Relaxed structures: Pm-3m SrTiO3(110) on Pnma SrIn2O4(001)

3 cells of SrTiO3(110) on 2 of SrIn2O4(001), with [1-11] along [010]; the film is strained by +2.8% and −3.1% in the plane and +0.2% along its normal. The learned potential PET-MAD placed the film on the substrate, for up to three pairs of terminations. DFT then relaxed up to 6 Å on each side of the interface, with the rest of the substrate held and the rest of the film rigid, and the same atoms of each slab alone.

The interface (32 In, 127 O, 37 Sr and 21 Ti atoms), relaxed in r2SCAN+rVV10:
217
Lattice="6.5497 0 0 0 9.8291 0 0 0 56" pbc="T T F"
O 0.82 9.706 7.184
O 4.095 9.706 7.184
O 2.455 2.833 7.789
O 5.73 2.833 7.789
Sr 0.819 7.48 7.925
Sr 4.093 7.48 7.925
In 2.457 0.716 8.165
In 5.732 0.716 8.165
In 0.818 3.998 8.292
In 4.092 3.998 8.292
O 2.455 5.585 8.382
O 5.729 5.585 8.382
O 2.455 8.479 9.394
O 5.73 8.479 9.394
O 0.819 1.156 9.776
O 4.094 1.156 9.776
O 0.818 4.183 10.392
O 4.093 4.183 10.392
In 2.455 5.619 10.764
In 5.73 5.619 10.764
In 0.819 9.052 10.762
In 4.094 9.052 10.762
Sr 2.456 2.369 11.234
Sr 5.731 2.369 11.234
O 0.818 6.917 11.409
O 4.093 6.917 11.409
O 2.456 9.587 12.048
O 5.731 9.587 12.048
O 2.456 4.694 12.757
O 5.731 4.694 12.757
O 0.819 2.033 13.335
O 4.093 2.033 13.335
Sr 2.456 7.315 13.503
Sr 5.731 7.315 13.503
In 2.456 0.687 13.979
In 5.731 0.687 13.979
In 0.819 4.116 14.036
In 4.093 4.116 14.036
O 0.819 9.035 14.399
O 4.093 9.035 14.399
O 0.819 6.108 15.019
O 4.093 6.108 15.019
O 2.456 3.721 15.501
O 5.731 3.721 15.501
O 2.456 0.794 16.121
O 5.731 0.794 16.121
In 2.456 5.713 16.485
In 5.731 5.713 16.485
In 0.819 9.142 16.541
In 4.093 9.142 16.541
Sr 0.819 2.514 17.017
Sr 4.093 2.514 17.017
O 2.456 7.796 17.186
O 5.731 7.796 17.186
O 0.819 5.135 17.764
O 4.093 5.135 17.764
O 0.819 0.22 18.515
O 4.093 0.22 18.515
O 2.456 2.882 19.093
O 5.731 2.882 19.093
Sr 0.819 7.429 19.261
Sr 4.093 7.429 19.261
In 0.819 4.227 19.737
In 4.093 4.227 19.737
In 2.456 0.798 19.794
In 5.731 0.798 19.794
O 2.456 5.708 20.157
O 5.731 5.708 20.157
O 2.456 8.635 20.777
O 5.731 8.635 20.777
O 0.819 1.194 21.259
O 4.093 1.194 21.259
O 0.819 4.121 21.879
O 4.093 4.121 21.879
In 0.819 9.031 22.243
In 4.093 9.031 22.243
In 2.456 5.602 22.299
In 5.731 5.602 22.299
Sr 2.456 2.4 22.775
Sr 5.731 2.4 22.775
O 0.819 6.947 22.943
O 4.093 6.947 22.943
O 2.456 9.609 23.522
O 5.731 9.609 23.522
O 2.448 4.685 24.239
O 5.728 4.723 24.263
O 0.824 2.009 24.86
O 4.086 2.027 24.875
Sr 2.455 7.312 24.986
Sr 5.736 7.325 25.097
In 2.47 0.661 25.502
In 5.728 0.665 25.488
In 0.817 4.121 25.504
In 4.078 4.142 25.517
O 0.87 9.047 25.906
O 4.061 9.031 25.947
O 4.019 6.117 26.495
O 0.879 6.073 26.601
O 2.412 3.662 26.929
O 5.742 3.732 26.92
O 5.715 0.773 27.605
O 2.481 0.661 27.748
In 2.444 5.645 28.042
In 5.669 5.711 27.979
In 0.858 9.099 28.06
In 4.156 9.055 28.142
O 5.823 7.795 28.203
Sr 0.776 2.476 28.345
Sr 4.059 2.495 28.342
O 4.096 4.814 28.982
O 2.458 7.764 29.133
O 0.68 5.054 29.382
O 0.496 0.163 30.011
O 4.312 0.289 30.129
O 2.388 3.091 30.137
O 4.78 6.921 30.369
O 6.288 2.72 30.698
Ti 1.194 4.172 30.997
Ti 3.269 7.317 31.034
Ti 5.721 0.951 31.08
Sr 0.29 7.528 31.081
Sr 4.401 4.333 31.299
O 2.294 5.793 31.306
Sr 2.355 0.997 31.375
O 2.413 8.532 32.299
O 6.532 5.026 32.401
O 4.481 1.802 32.504
O 6.472 0.01 32.551
O 2.098 3.33 32.677
O 4.299 6.722 32.801
O 0.203 7.418 33.816
O 2.245 0.891 33.944
Ti 3.377 2.598 33.911
Ti 5.554 5.899 33.859
Ti 1.216 9.119 33.923
Sr 0.062 2.621 34.014
O 4.424 4.185 33.965
Sr 2.257 5.763 33.97
Sr 4.465 9.091 34.004
O 2.319 8.229 35.216
O 0.132 0.013 35.312
O 4.486 1.665 35.287
O 0.132 4.942 35.263
O 2.328 3.314 35.387
O 4.575 6.656 35.407
Sr 2.289 0.902 36.689
Ti 5.563 0.902 36.689
O 0.105 2.54 36.689
Ti 1.197 4.178 36.689
Sr 4.472 4.178 36.689
O 2.289 5.817 36.689
Sr 0.105 7.455 36.689
Ti 3.38 7.455 36.689
O 4.472 9.093 36.689
O 0.105 0.083 38.072
O 4.472 1.721 38.072
O 2.289 3.359 38.072
O 0.105 4.997 38.072
O 4.472 6.636 38.072
O 2.289 8.274 38.072
O 2.289 0.902 39.455
Sr 0.105 2.54 39.455
Ti 3.38 2.54 39.455
O 4.472 4.178 39.455
Sr 2.289 5.817 39.455
Ti 5.563 5.817 39.455
O 0.105 7.455 39.455
Ti 1.197 9.093 39.455
Sr 4.472 9.093 39.455
O 0.105 0.083 40.838
O 4.472 1.721 40.838
O 2.289 3.359 40.838
O 0.105 4.997 40.838
O 4.472 6.636 40.838
O 2.289 8.274 40.838
Sr 2.289 0.902 42.221
Ti 5.563 0.902 42.221
O 0.105 2.54 42.221
Ti 1.197 4.178 42.221
Sr 4.472 4.178 42.221
O 2.289 5.817 42.221
Sr 0.105 7.455 42.221
Ti 3.38 7.455 42.221
O 4.472 9.093 42.221
O 0.105 0.083 43.604
O 4.472 1.721 43.604
O 2.289 3.359 43.604
O 0.105 4.997 43.604
O 4.472 6.636 43.604
O 2.289 8.274 43.604
Sr 0.098 2.489 44.944
Sr 2.281 5.766 44.944
Sr 4.464 9.042 44.944
O 2.285 0.923 44.988
Ti 3.397 2.471 45
O 4.469 4.199 44.988
Ti 5.58 5.748 45
O 0.102 7.475 44.988
Ti 1.214 9.024 45
O 6.497 0.189 46.212
O 2.131 3.465 46.212
O 4.314 6.741 46.212
O 4.344 1.882 46.5
O 6.527 5.158 46.5
O 2.161 8.435 46.5
Sr 2.332 0.905 47.729
Sr 4.515 4.181 47.729
Sr 0.148 7.457 47.729
Ti 5.723 0.724 47.756
Ti 1.357 4 47.756
Ti 3.54 7.277 47.756
O 6.527 2.659 47.874
O 2.16 5.935 47.874
O 4.343 9.212 47.874
O 2.521 3.24 48.809
O 4.704 6.516 48.809
O 0.338 9.793 48.809

The strained slab of Pm-3m SrTiO3(110) alone (63 O, 21 Sr and 21 Ti atoms), relaxed in r2SCAN+rVV10:
105
Lattice="6.5497 0 0 0 9.8291 0 0 0 32" pbc="T T F"
O 2.487 3.264 6.667
O 4.671 6.54 6.667
O 0.304 9.816 6.667
O 6.503 2.674 7.607
O 2.137 5.95 7.607
O 4.32 9.226 7.607
Ti 5.69 0.755 7.715
Sr 2.296 0.929 7.712
Ti 1.324 4.031 7.715
Sr 4.479 4.206 7.712
Ti 3.507 7.307 7.715
Sr 0.112 7.482 7.712
O 4.299 1.912 8.923
O 6.483 5.188 8.923
O 2.116 8.465 8.923
O 6.455 0.227 9.27
O 2.089 3.503 9.27
O 4.272 6.779 9.27
Ti 3.375 2.486 10.444
Ti 5.559 5.763 10.444
Ti 1.192 9.039 10.444
O 2.252 0.95 10.45
Sr 0.078 2.511 10.507
O 4.435 4.226 10.45
Sr 2.261 5.787 10.507
O 0.069 7.503 10.45
Sr 4.444 9.064 10.507
O 4.485 1.704 11.779
O 0.118 4.98 11.779
O 2.302 8.257 11.779
O 0.13 0.082 11.905
O 2.313 3.359 11.905
O 4.497 6.635 11.905
Sr 2.286 0.895 13.224
Ti 5.561 0.895 13.224
O 0.103 2.533 13.224
Ti 1.194 4.171 13.224
Sr 4.469 4.171 13.224
O 2.286 5.81 13.224
Sr 0.103 7.448 13.224
Ti 3.378 7.448 13.224
O 4.469 9.086 13.224
O 0.103 0.076 14.607
O 4.469 1.714 14.607
O 2.286 3.352 14.607
O 0.103 4.991 14.607
O 4.469 6.629 14.607
O 2.286 8.267 14.607
O 2.286 0.895 15.99
Sr 0.103 2.533 15.99
Ti 3.378 2.533 15.99
O 4.469 4.171 15.99
Sr 2.286 5.81 15.99
Ti 5.561 5.81 15.99
O 0.103 7.448 15.99
Ti 1.194 9.086 15.99
Sr 4.469 9.086 15.99
O 0.103 0.076 17.373
O 4.469 1.714 17.373
O 2.286 3.352 17.373
O 0.103 4.991 17.373
O 4.469 6.629 17.373
O 2.286 8.267 17.373
Sr 2.286 0.895 18.756
Ti 5.561 0.895 18.756
O 0.103 2.533 18.756
Ti 1.194 4.171 18.756
Sr 4.469 4.171 18.756
O 2.286 5.81 18.756
Sr 0.103 7.448 18.756
Ti 3.378 7.448 18.756
O 4.469 9.086 18.756
O 0.103 0.076 20.139
O 4.469 1.714 20.139
O 2.286 3.352 20.139
O 0.103 4.991 20.139
O 4.469 6.629 20.139
O 2.286 8.267 20.139
O 2.283 0.916 21.522
Sr 0.095 2.482 21.479
Ti 3.395 2.465 21.535
O 4.466 4.192 21.522
Ti 5.578 5.741 21.535
Sr 2.278 5.759 21.479
O 0.1 7.468 21.522
Ti 1.211 9.017 21.535
Sr 4.462 9.035 21.479
O 6.494 0.182 22.746
O 2.128 3.458 22.746
O 4.311 6.734 22.746
O 4.341 1.875 23.035
O 6.524 5.152 23.035
O 2.158 8.428 23.035
Ti 5.721 0.717 24.291
Sr 2.329 0.898 24.264
Ti 1.355 3.993 24.291
Sr 4.512 4.174 24.264
Ti 3.538 7.27 24.291
Sr 0.146 7.451 24.264
O 6.524 2.652 24.408
O 2.158 5.928 24.408
O 4.341 9.205 24.408
O 2.518 3.233 25.344
O 4.701 6.51 25.344
O 0.335 9.786 25.344
